Relaxed structures: amorphous Co64Fe15P15Y6

A learned potential made each cell by melting and quenching, and DFT then relaxed it at 0 K.

A cell of the glass, with its volume free (Co63Fe15P15Y6), relaxed in r2SCAN:
99
Lattice="10.6507 0 0 0 10.6507 0 0 0 10.6507" pbc="T T T"
Y 0.752 1.995 0.13
Fe 9.063 4.015 0.13
Co 2.246 5.225 0.173
Co 8.885 8.27 0.197
Fe 3.202 7.872 0.26
Co 9.72 10.375 0.418
Fe 6.254 7.633 0.608
P 9.756 6.198 0.742
Fe 6.399 4.6 0.91
Co 0.964 7.305 1
Co 5.321 9.676 1.108
Y 7.32 1.764 1.205
Co 4.252 5.506 1.177
Co 0.417 4.639 1.495
Fe 3.218 1.211 1.729
Co 7.86 9.701 1.845
Co 1.275 10.162 1.817
Co 4.976 3.127 2.04
Co 2.627 3.62 2.037
P 9.844 2.799 2.226
Co 8.274 7.239 2.174
P 3.383 9.487 2.213
Co 10.127 8.741 2.433
P 6.301 6.185 2.475
Co 4.302 7.471 2.488
Fe 8.722 4.822 2.593
Co 2.221 5.879 2.672
Fe 9.687 0.513 2.822
Co 5.053 0.259 3.001
Co 1.255 1.665 3.132
Co 10.454 6.414 3.107
Co 1.732 8.138 3.239
Co 6.46 8.515 3.159
Co 4.324 4.904 3.441
Co 6.709 4.287 3.577
Co 3.574 2.287 3.745
P 5.981 2.147 3.76
Co 7.202 0.329 3.892
Fe 0.587 3.861 3.982
Co 8.835 2.851 4.219
Co 2.796 10.546 4.168
Co 8.658 9.181 4.334
Co 0.529 10.076 4.346
Co 8.053 6.551 4.415
Fe 5.632 6.514 4.562
Co 3.363 6.811 4.645
Co 4.722 9.013 4.619
Co 1.204 6.083 4.945
Co 2.804 4.396 5.039
Co 10.441 7.849 5.006
P 8.821 0.85 5.28
Co 5.055 3.447 5.298
Co 4.806 0.876 5.411
Co 9.64 5.184 5.392
P 6.842 8.247 5.359
Co 0.283 1.62 5.477
P 7.571 4.315 5.606
Fe 2.058 8.457 5.693
Fe 2.569 2.045 5.753
Co 7.05 2.068 5.776
Co 4.655 5.448 6.289
P 3.832 9.843 6.436
Co 9.984 9.967 6.36
Fe 1.03 4.044 6.528
Co 1.757 0 6.691
Fe 6.781 6.446 6.814
Fe 8.907 7.714 6.799
Co 4.725 7.78 6.766
Co 2.586 6.299 6.983
P 5.309 2.172 7.143
Co 0.166 6.169 7.162
Y 6.834 10.189 7.159
Co 3.575 3.608 7.338
Y 9.236 2.74 7.514
Co 6.413 4.01 7.469
Co 0.653 8.45 7.641
Co 1.629 2.279 7.996
Co 4.053 0.665 8.083
Fe 8.544 5.447 8.179
Co 2.93 8.76 8.337
Co 10.595 0.369 8.354
P 2.169 4.497 8.71
Co 9.155 9.21 8.654
Co 7.229 7.768 8.828
P 1.986 0.229 8.909
Co 6.669 1.702 8.884
Y 4.837 6.005 9.092
Co 1.726 6.829 9.182
Co 10.009 7.066 9.242
Co 0.068 4.687 9.256
Co 5.085 8.81 9.303
P 8.685 0.742 9.353
P 7.079 3.854 9.559
P 5.341 0.292 9.941
Y 4.228 2.882 10.064
Co 0.92 9.153 10.078
Co 7.261 9.903 10.159
Co 7.839 6.057 10.334
Co 3.255 10.365 10.513

A cell of the glass, with its volume free (Co65Fe15P15Y6), relaxed in r2SCAN:
101
Lattice="10.7218 0 0 0 10.7218 0 0 0 10.7218" pbc="T T T"
P 6.826 4.099 0.015
Fe 0.824 5.632 0.05
Co 6.93 6.224 0.345
Fe 8.498 2.107 0.356
Fe 6.102 0.465 0.501
Co 4.593 2.926 0.544
Fe 0.33 3.28 0.551
Co 2.173 10.105 0.59
Co 4.231 8.954 0.779
Co 6.777 8.755 0.932
Co 0.014 1.122 1.337
Y 9.524 7.406 1.337
Co 3.906 0.868 1.516
Co 1.951 7.768 1.502
Co 2.596 3.319 1.646
Co 8.731 10.488 1.606
Co 6.525 2.403 1.83
Y 4.311 6.16 1.781
P 9.863 4.554 1.983
Fe 7.583 4.521 2.151
Fe 0.51 9.639 2.152
P 5.434 9.817 2.438
Co 0.974 5.595 2.522
P 7.081 6.757 2.474
Co 8.956 2.495 2.75
Co 1.905 0.946 2.772
Co 4.792 3.571 3.002
Fe 3.126 9.359 2.998
Co 0.653 3.053 3.079
Co 7.416 8.785 3.183
Fe 7.369 0.513 3.421
P 2.721 4.646 3.426
P 0.686 7.642 3.381
Co 10.18 0.693 3.629
Co 4.968 1.089 3.551
Co 6.09 5.389 3.847
Co 9.588 8.978 3.865
Co 2.926 2.571 4.116
Co 2.565 6.824 4.099
Co 6.992 2.951 4.201
Y 9.224 5.771 4.435
Co 1.267 9.942 4.428
P 4.764 7.121 4.516
Co 5.259 9.325 4.634
Co 10.03 3.106 4.936
Co 1.392 4.633 5.179
Co 8.491 1.48 5.319
Fe 1.074 1.573 5.288
Co 4.987 2.792 5.344
Co 3.998 5.078 5.339
Co 6.893 7.344 5.291
P 7.525 9.446 5.33
Co 3.446 0.518 5.453
Co 6.109 0.685 5.555
Fe 0.605 7.973 5.649
Fe 3.118 8.795 5.601
Co 9.787 10.29 5.751
Co 6.612 4.694 5.965
P 2.315 6.413 6.245
Fe 2.888 3.109 6.502
Co 8.961 8.094 6.489
Fe 1.104 10.266 6.735
Co 8.825 3.763 6.845
Fe 6.899 2.456 6.92
Co 0.567 3.451 6.914
P 7.964 6.124 6.924
Co 10.067 1.581 7.145
Co 5.231 9.888 7.125
Co 7.743 10.508 7.229
Co 4.579 1.55 7.413
Y 5.058 7.01 7.379
Fe 5.032 4.072 7.53
P 3.18 10.259 7.567
Co 2.149 7.953 7.767
Co 1.98 1.482 7.946
Y 10.65 5.874 7.898
P 0.015 8.532 7.902
Co 2.829 5.168 7.993
Co 9.773 10.364 8.323
P 6.301 0.612 8.636
Co 7.45 4.636 8.593
Co 8.317 1.785 8.696
Co 3.614 2.937 9.047
Co 1.365 3.525 9.117
Co 9.799 3.487 9.073
Y 8.132 7.846 9.144
Co 1.454 10.205 9.139
Co 3.571 8.988 9.286
Co 6.001 2.604 9.378
Co 5.873 9.397 9.448
Co 10.646 1.383 9.623
Co 4.06 0.61 9.736
Co 4.995 5.098 9.744
Co 3.069 6.795 9.95
Co 0.978 7.969 10.06
Co 8.098 10.549 10.063
P 5.321 7.39 10.171
P 2.912 4.565 10.436
Co 9.003 4.858 10.649
Co 10.345 9.882 10.627
Co 2.124 1.672 10.657

A cell of the glass, with its volume free (Co63Fe15P15Y6), relaxed in r2SCAN:
99
Lattice="10.6122 0 0 0 10.6122 0 0 0 10.6122" pbc="T T T"
Co 1.681 4.756 0.046
Co 10.019 6.301 -0.001
Co 6.36 9.015 0.138
Fe 8.853 8.739 0.16
Co 1.887 2.539 0.667
Co 8.148 3.09 0.748
Co 7.63 6.848 0.731
Co 0.51 8.557 0.823
Fe 4.226 9.793 0.825
Co 8.015 0.38 0.867
Co 10.253 1.647 0.857
Co 3.644 5.717 0.953
Co 1.725 0 1.226
Co 6.238 5.017 1.202
Co 6.107 2.454 1.425
Fe 5.285 7.355 1.389
Co 2.842 8.087 1.493
P 0.141 3.603 1.794
Co 8.909 5.012 1.883
P 9.935 10.267 1.89
Co 3.769 1.685 2.065
P 4.462 3.93 2.132
Co 5.812 0.243 2.185
Co 9.318 7.683 2.266
Fe 7.432 9.103 2.304
Co 2.319 3.995 2.512
Y 1.016 6.303 2.566
Co 7.166 6.625 2.984
Fe 2.955 9.822 3.008
Y 8.54 2.007 3.188
Co 0.697 9.112 3.18
Co 5.175 8.798 3.302
Co 6.302 4.29 3.432
Y 1.27 1.573 3.633
Co 5.865 2.035 3.736
Co 10.507 4.169 3.977
P 8.38 4.827 4.05
Y 4.185 6.235 4.057
Co 3.898 3.146 4.234
Co 4.059 0.687 4.403
Co 9.264 6.888 4.544
P 7.167 8.171 4.546
Co 6.438 10.429 4.614
P 2.041 4.281 4.668
P 3.774 9.046 5.01
P 0.864 7.993 5.107
Y 9.391 9.802 5.118
Co 6.837 5.909 5.357
Co 1.892 9.971 5.461
Co 9.678 2.297 5.726
Co 7.458 3.513 5.671
Co 1.062 5.923 5.674
P 7.709 1.314 5.824
Co 5.219 4.209 5.819
Co 5.485 8.212 5.925
Fe 5.46 1.863 6.068
Fe 9.445 4.982 6.121
P 0.734 1.026 6.363
Co 3.141 2.327 6.363
Co 0.929 3.467 6.456
Co 4.298 10.473 6.629
Co 7.75 7.575 6.664
Co 2.994 4.804 6.769
Co 10.122 7.329 6.926
Fe 6.648 10.182 7.046
Co 5.096 6.239 7.188
Y 2.66 7.861 7.374
Co 9.052 0.7 7.547
Co 7.057 4.971 7.622
Co 0.498 9.833 7.689
Co 2.459 0.57 7.909
Co 6.972 2.152 7.948
Co 8.978 3.478 7.889
P 9.021 9.097 7.913
Fe 4.834 3.91 8.073
Fe 0.959 5.182 8.161
Co 4.637 1.605 8.288
Co 5.98 8.151 8.303
Fe 0.224 2.15 8.403
P 9.335 5.698 8.395
Co 2.434 3.089 8.803
Fe 4.578 9.885 8.947
Co 8.038 7.364 9.045
Co 3.293 5.481 9.081
Co 0.124 7.94 9.115
Co 7.554 10.202 9.18
Co 8.618 1.784 9.614
P 6.455 3.372 9.749
Fe 5.702 6.007 9.694
P 1.423 0.957 9.832
Co 2.173 9.397 9.79
Fe 10.148 10.448 9.827
Co 4.097 7.702 9.916
Co 7.964 4.976 9.968
Co 10.165 3.888 10.172
Co 5.941 0.945 10.262
Fe 3.569 1.179 10.284
P 1.855 7.013 10.289
Co 4.345 3.52 10.471

A cell of the glass, with its volume free (Co65Fe15P15Y6), relaxed in r2SCAN:
101
Lattice="10.7343 0 0 0 10.7343 0 0 0 10.7343" pbc="T T T"
Co 3.532 7.226 0.039
Co 7.768 1.498 0.178
Co 4.592 9.538 0.278
Co 0.663 9.45 0.404
Co 9.197 3.653 0.58
Co 2.718 0.294 0.818
Co 5.884 0.534 1.14
Co 4.136 3.771 1.078
P 2.374 2.466 1.227
Fe 7.796 5.423 1.347
Co 8.096 7.756 1.288
Co 10.117 6.162 1.452
Co 0.881 4.247 1.622
Co 5.48 5.848 1.597
Co 8.093 10.233 1.568
Co 6.643 3.281 1.718
Co 1.521 7.327 1.695
Y 10.668 1.076 1.821
Co 6.117 8.709 2.056
Co 10.109 8.658 2.086
Co 3.868 7.959 2.247
Fe 3.052 5.665 2.29
Fe 1.89 9.516 2.537
P 7.92 1.587 2.57
Fe 4.618 1.918 2.591
Co 4.219 10.209 2.659
Co 2.366 3.429 3.23
Co 6.507 0.033 3.435
Co 4.817 4.18 3.363
Co 9.119 6.881 3.429
Y 9.301 3.912 3.536
Co 6.849 5.265 3.498
Co 0.899 5.918 3.514
Fe 2.643 0.997 3.648
Co 8.338 9.146 3.554
Co 4.868 6.585 3.836
Co 6.437 2.569 4.098
Fe 2.557 7.477 4.238
Co 0.322 8.514 4.18
Co 6.87 7.601 4.425
P 0.689 10.71 4.372
Fe 4.824 8.881 4.582
Co 3.261 5.181 4.831
Co 4.805 0.653 4.943
P 1.088 4.209 4.871
Co 3.848 2.669 4.998
Co 1.014 2.055 5.121
Co 2.649 9.71 5.123
P 8.086 5.927 5.167
Y 8.932 0.954 5.309
P 6.839 9.781 5.399
Co 10.284 6.11 5.471
Y 5.883 4.562 6.159
Y 9.06 8.292 6.249
Co 1.599 5.844 6.355
Co 3.752 7.623 6.417
Co 1.165 8.033 6.391
Co 10.414 3.899 6.503
Fe 2.636 0.925 6.625
Co 6.46 1.654 6.552
Co 0.557 10.382 6.56
Fe 2.443 3.458 6.705
Co 6.184 7.89 6.741
Co 4.786 10.17 6.907
P 8.276 3.167 6.984
Co 8.481 5.346 7.245
P 3.535 5.416 7.208
Co 2.563 9.425 7.631
Co 7.251 10.146 7.566
Co 0.421 2.005 7.738
Co 4.497 2.025 7.655
P 9.519 10.479 7.853
Fe 10.548 6.349 8.008
Co 8.321 1.505 8.389
P 7.116 6.563 8.37
Co 1.309 4.595 8.489
Co 4.96 6.35 8.517
Fe 2.381 7.16 8.453
Co 0.247 8.869 8.61
P 2.461 2.275 8.757
Co 9.683 3.795 8.805
Fe 4.969 8.734 8.78
Co 3.825 3.99 8.879
Co 8.208 8.401 8.874
Fe 3.674 0.245 9.067
Co 6.102 0.751 9.103
Fe 1.144 0.299 9.271
Y 6.787 3.883 9.51
Co 8.852 6.143 9.905
P 9.776 1.852 9.964
Co 2.506 9.034 10.02
Co 9.331 10.425 10.044
Co 0.931 2.812 10.25
Co 0.779 7.037 10.194
Co 6.882 9.618 10.346
P 0.04 4.937 10.358
P 4.525 5.376 10.401
Co 4.644 1.939 10.491
P 9.64 8.229 10.529
Fe 6.263 7.228 10.573
Co 2.302 5.123 10.667
